Relaxed structures: Fm-3m CaSe(100) on Fm-3m HfO2(111)

3 cells of CaSe(100) on 5 of HfO2(111), with [001] along [1-21]; the film is strained by +4.2% and +0.3% in the plane and −0.6% along its normal. The learned potential PET-MAD placed the film on the substrate, for up to three pairs of terminations. DFT then relaxed up to 6 Å on each side of the interface, with the rest of the substrate held and the rest of the film rigid, and the same atoms of each slab alone.

The interface (21 Ca, 35 Hf, 70 O and 21 Se atoms), relaxed in r2SCAN+rVV10:
147
Lattice="0 6.1702 0 -8.9059 -3.0851 0 0 0 53.76" pbc="T T F"
O -8.904 -1.029 7.227
O -5.342 -1.029 7.227
O -7.123 2.056 7.227
O -3.56 2.056 7.227
O -1.779 5.142 7.227
Hf -7.128 -0.006 8.025
Hf -3.565 -0.006 8.025
Hf -5.346 3.079 8.025
Hf -1.784 3.079 8.025
Hf -0.003 6.164 8.025
O -7.124 -2.058 8.758
O -8.905 1.027 8.758
O -5.343 1.027 8.758
O -1.78 1.027 8.758
O -3.561 4.112 8.758
O -7.125 -0.002 10.159
O -3.562 -0.002 10.159
O -5.343 3.083 10.159
O -1.781 3.083 10.159
O 0 6.168 10.159
Hf -7.131 -2.059 10.901
Hf -5.35 1.026 10.901
Hf -1.787 1.026 10.901
Hf -3.569 4.111 10.901
Hf -0.006 4.111 10.901
O -5.344 -1.03 11.629
O -7.125 2.055 11.629
O -3.563 2.055 11.629
O 0 2.055 11.629
O -1.782 5.14 11.629
O -7.125 -2.057 13.096
O -5.343 1.028 13.096
O -1.781 1.028 13.096
O -3.562 4.114 13.096
O 0 4.114 13.096
Hf -5.343 -1.028 13.824
Hf -7.125 2.057 13.824
Hf -3.562 2.057 13.824
Hf 0 2.057 13.824
Hf -1.781 5.142 13.824
O -7.125 0 14.551
O -3.562 0 14.551
O 0 0 14.551
O -5.343 3.085 14.551
O -1.781 3.085 14.551
O -5.343 -1.028 16.005
O -7.125 2.057 16.005
O -3.562 2.057 16.005
O 0 2.057 16.005
O -1.781 5.142 16.005
Hf -7.125 0 16.732
Hf -3.562 0 16.732
Hf 0 0 16.732
Hf -5.343 3.085 16.732
Hf -1.781 3.085 16.732
O -7.125 -2.057 17.459
O -5.343 1.028 17.459
O -1.781 1.028 17.459
O -3.562 4.114 17.459
O 0 4.114 17.459
O -7.125 0 18.914
O -3.562 0 18.914
O 0 0 18.914
O -5.343 3.085 18.914
O -1.781 3.085 18.914
Hf -7.125 -2.057 19.641
Hf -5.343 1.028 19.641
Hf -1.781 1.028 19.641
Hf -3.562 4.114 19.641
Hf 0 4.114 19.641
O -5.343 -1.028 20.368
O -7.125 2.057 20.368
O -3.562 2.057 20.368
O 0 2.057 20.368
O -1.781 5.142 20.368
O -1.781 0.964 21.745
O -7.127 -2.135 21.872
O -5.342 0.949 21.872
O -8.863 1.167 21.868
O -3.605 4.254 21.869
Hf -5.402 -1.094 22.518
Hf -7.068 1.991 22.52
Hf -3.466 2.06 22.602
Hf -0.097 2.06 22.599
Hf -1.781 5.158 22.607
O -1.781 3.091 23.01
O -7.213 -0.092 23.286
O -5.256 2.992 23.286
O -3.333 0.187 23.517
O -0.224 0.183 23.513
O -5.237 -1 24.558
O -7.23 2.085 24.562
O -3.355 2.309 24.939
O -0.206 2.299 24.936
O -1.779 4.876 24.991
Hf -7.125 0.057 25.348
Hf -5.341 3.145 25.348
Hf -3.611 0.01 25.585
Hf -8.859 3.093 25.581
O -7.091 -1.985 25.963
O -5.377 1.099 25.961
Hf -1.776 3.09 25.964
O -1.781 0.842 26.51
O -8.431 1.203 26.556
O -4.045 4.298 26.559
Se -1.784 3.698 28.694
Ca -7.732 0.903 28.825
Ca -4.743 3.991 28.824
Se -7.773 -2.29 28.893
Ca -1.784 0.712 28.879
Se -4.702 0.798 28.894
Ca -7.721 -2.328 31.787
Se -1.785 0.712 31.798
Se -7.743 0.759 31.777
Ca -4.754 0.758 31.787
Se -4.732 3.845 31.777
Ca -1.784 3.792 31.795
Se -7.722 -2.345 34.719
Ca -7.722 0.74 34.719
Se -4.754 0.74 34.719
Ca -1.785 0.74 34.719
Ca -4.754 3.825 34.719
Se -1.785 3.825 34.719
Ca -7.722 -2.345 37.662
Se -7.722 0.74 37.662
Ca -4.754 0.74 37.662
Se -1.785 0.74 37.662
Se -4.754 3.825 37.662
Ca -1.785 3.825 37.662
Se -7.722 -2.345 40.604
Ca -7.722 0.74 40.604
Se -4.754 0.74 40.604
Ca -1.785 0.74 40.604
Ca -4.754 3.825 40.604
Se -1.785 3.825 40.604
Se -7.722 0.741 43.522
Se -1.785 0.741 43.522
Se -4.754 3.826 43.522
Ca -7.72 -2.341 43.565
Ca -4.751 0.744 43.565
Ca -1.782 3.829 43.565
Ca -7.72 0.742 46.395
Ca -1.783 0.742 46.395
Ca -4.751 3.827 46.395
Se -7.721 -2.342 46.507
Se -4.752 0.743 46.507
Se -1.783 3.828 46.507

The strained slab of Fm-3m CaSe(100) alone (21 Ca and 21 Se atoms), relaxed in r2SCAN+rVV10:
42
Lattice="0 6.1702 0 -8.9059 -3.0851 0 0 0 30.72" pbc="T T F"
Se -7.723 -2.361 6.515
Se -4.756 0.724 6.514
Se -1.787 3.81 6.516
Ca -7.722 0.725 6.629
Ca -1.788 0.726 6.629
Ca -4.757 3.811 6.629
Ca -7.723 -2.36 9.459
Se -7.724 0.725 9.501
Ca -4.756 0.724 9.46
Se -1.789 0.725 9.501
Se -4.756 3.812 9.499
Ca -1.785 3.807 9.457
Se -7.725 -2.361 12.419
Ca -7.725 0.724 12.419
Se -4.756 0.724 12.419
Ca -1.788 0.724 12.419
Ca -4.756 3.81 12.419
Se -1.788 3.809 12.419
Ca -7.725 -2.361 15.361
Se -7.725 0.724 15.361
Ca -4.756 0.724 15.361
Se -1.788 0.724 15.361
Se -4.756 3.81 15.361
Ca -1.788 3.809 15.361
Se -7.725 -2.361 18.303
Ca -7.725 0.724 18.303
Se -4.756 0.724 18.303
Ca -1.788 0.724 18.303
Ca -4.756 3.81 18.303
Se -1.788 3.809 18.303
Se -7.725 0.725 21.221
Se -1.788 0.725 21.221
Se -4.756 3.81 21.221
Ca -7.722 -2.357 21.264
Ca -4.754 0.728 21.264
Ca -1.785 3.813 21.264
Ca -7.723 0.726 24.094
Ca -1.785 0.726 24.094
Ca -4.754 3.811 24.094
Se -7.723 -2.358 24.206
Se -4.755 0.727 24.206
Se -1.786 3.812 24.206
